Relaxed crystal structures

Sc3US4 (R-3m), relaxed in r2SCAN+rVV10:
{"group": "R-3m", "cell": {"a": 3.694, "c": 37.415}, "sites": [["U", "3a", 0, 0, 0], ["Sc", "3b", 0, 0, 0.5], ["Sc", "6c", 0, 0, 0.2474], ["S", "6c", 0, 0, 0.1269], ["S", "6c", 0, 0, 0.3811]]}

Sc3UZrS5 (R3m), relaxed in r2SCAN+rVV10:
{"group": "R3m", "cell": {"a": 3.689, "c": 46.511}, "sites": [["U", "3a", 0, 0, 0], ["Sc", "3a", 0, 0, 0.4015], ["Zr", "3a", 0, 0, 0.8035], ["Sc", "3a", 0, 0, 0.1965], ["Sc", "3a", 0, 0, 0.5988], ["S", "3a", 0, 0, 0.7049], ["S", "3a", 0, 0, 0.1018], ["S", "3a", 0, 0, 0.5011], ["S", "3a", 0, 0, 0.8978], ["S", "3a", 0, 0, 0.2953]]}

Sc5U3S8 (R-3m), relaxed in r2SCAN+rVV10:
{"group": "R-3m", "cell": {"a": 7.434, "c": 19.052}, "sites": [["Sc", "3a", 0, 0, 0], ["U", "9e", 0.5, 0, 0], ["Sc", "3b", 0, 0, 0.5], ["Sc", "9d", 0.5, 0, 0.5], ["S", "6c", 0, 0, 0.2418], ["S", "18h", 0.5044, 0.4956, 0.2444]]}

Sc7U2S10 (Pm), relaxed in r2SCAN+rVV10:
{"group": "Pm", "cell": {"a": 6.369, "b": 3.681, "c": 15.635, "beta": 97.4}, "sites": [["U", "1a", 0, 0, 0], ["U", "1b", 0.5032, 0.5, -0.0007], ["Sc", "1a", 0.399, 0, 0.2126], ["Sc", "1b", 0.9086, 0.5, 0.2105], ["Sc", "1a", 0.8058, 0, 0.4026], ["Sc", "1a", 0.2067, 0, 0.5904], ["Sc", "1b", 0.701, 0.5, 0.5937], ["Sc", "1a", 0.6002, 0, 0.7903], ["Sc", "1b", 0.1038, 0.5, 0.7921], ["S", "1a", 0.7039, 0, 0.1168], ["S", "1b", 0.2086, 0.5, 0.1159], ["S", "1a", 0.0972, 0, 0.3053], ["S", "1b", 0.6043, 0.5, 0.3076], ["S", "1a", 0.5126, 0, 0.501], ["S", "1b", 0.005, 0.5, 0.498], ["S", "1a", 0.9055, 0, 0.6914], ["S", "1b", 0.4005, 0.5, 0.691], ["S", "1a", 0.2977, 0, 0.884], ["S", "1b", 0.7976, 0.5, 0.8826]]}

Sc7U2S10 (Pm), relaxed in r2SCAN:
{"group": "Pm", "cell": {"a": 6.4, "b": 3.696, "c": 15.691, "beta": 97.35}, "sites": [["U", "1a", 0, 0, 0], ["U", "1b", 0.5034, 0.5, -0.0008], ["Sc", "1a", 0.3989, 0, 0.2128], ["Sc", "1b", 0.9083, 0.5, 0.2102], ["Sc", "1a", 0.806, 0, 0.4027], ["Sc", "1a", 0.2073, 0, 0.5904], ["Sc", "1b", 0.7019, 0.5, 0.5944], ["Sc", "1a", 0.6002, 0, 0.7903], ["Sc", "1b", 0.1044, 0.5, 0.7922], ["S", "1a", 0.7034, 0, 0.1168], ["S", "1b", 0.2091, 0.5, 0.1161], ["S", "1a", 0.0952, 0, 0.3044], ["S", "1b", 0.6054, 0.5, 0.3075], ["S", "1a", 0.5151, 0, 0.5021], ["S", "1b", 0.0044, 0.5, 0.4985], ["S", "1a", 0.9064, 0, 0.6916], ["S", "1b", 0.4007, 0.5, 0.691], ["S", "1a", 0.2977, 0, 0.8839], ["S", "1b", 0.7978, 0.5, 0.8823]]}
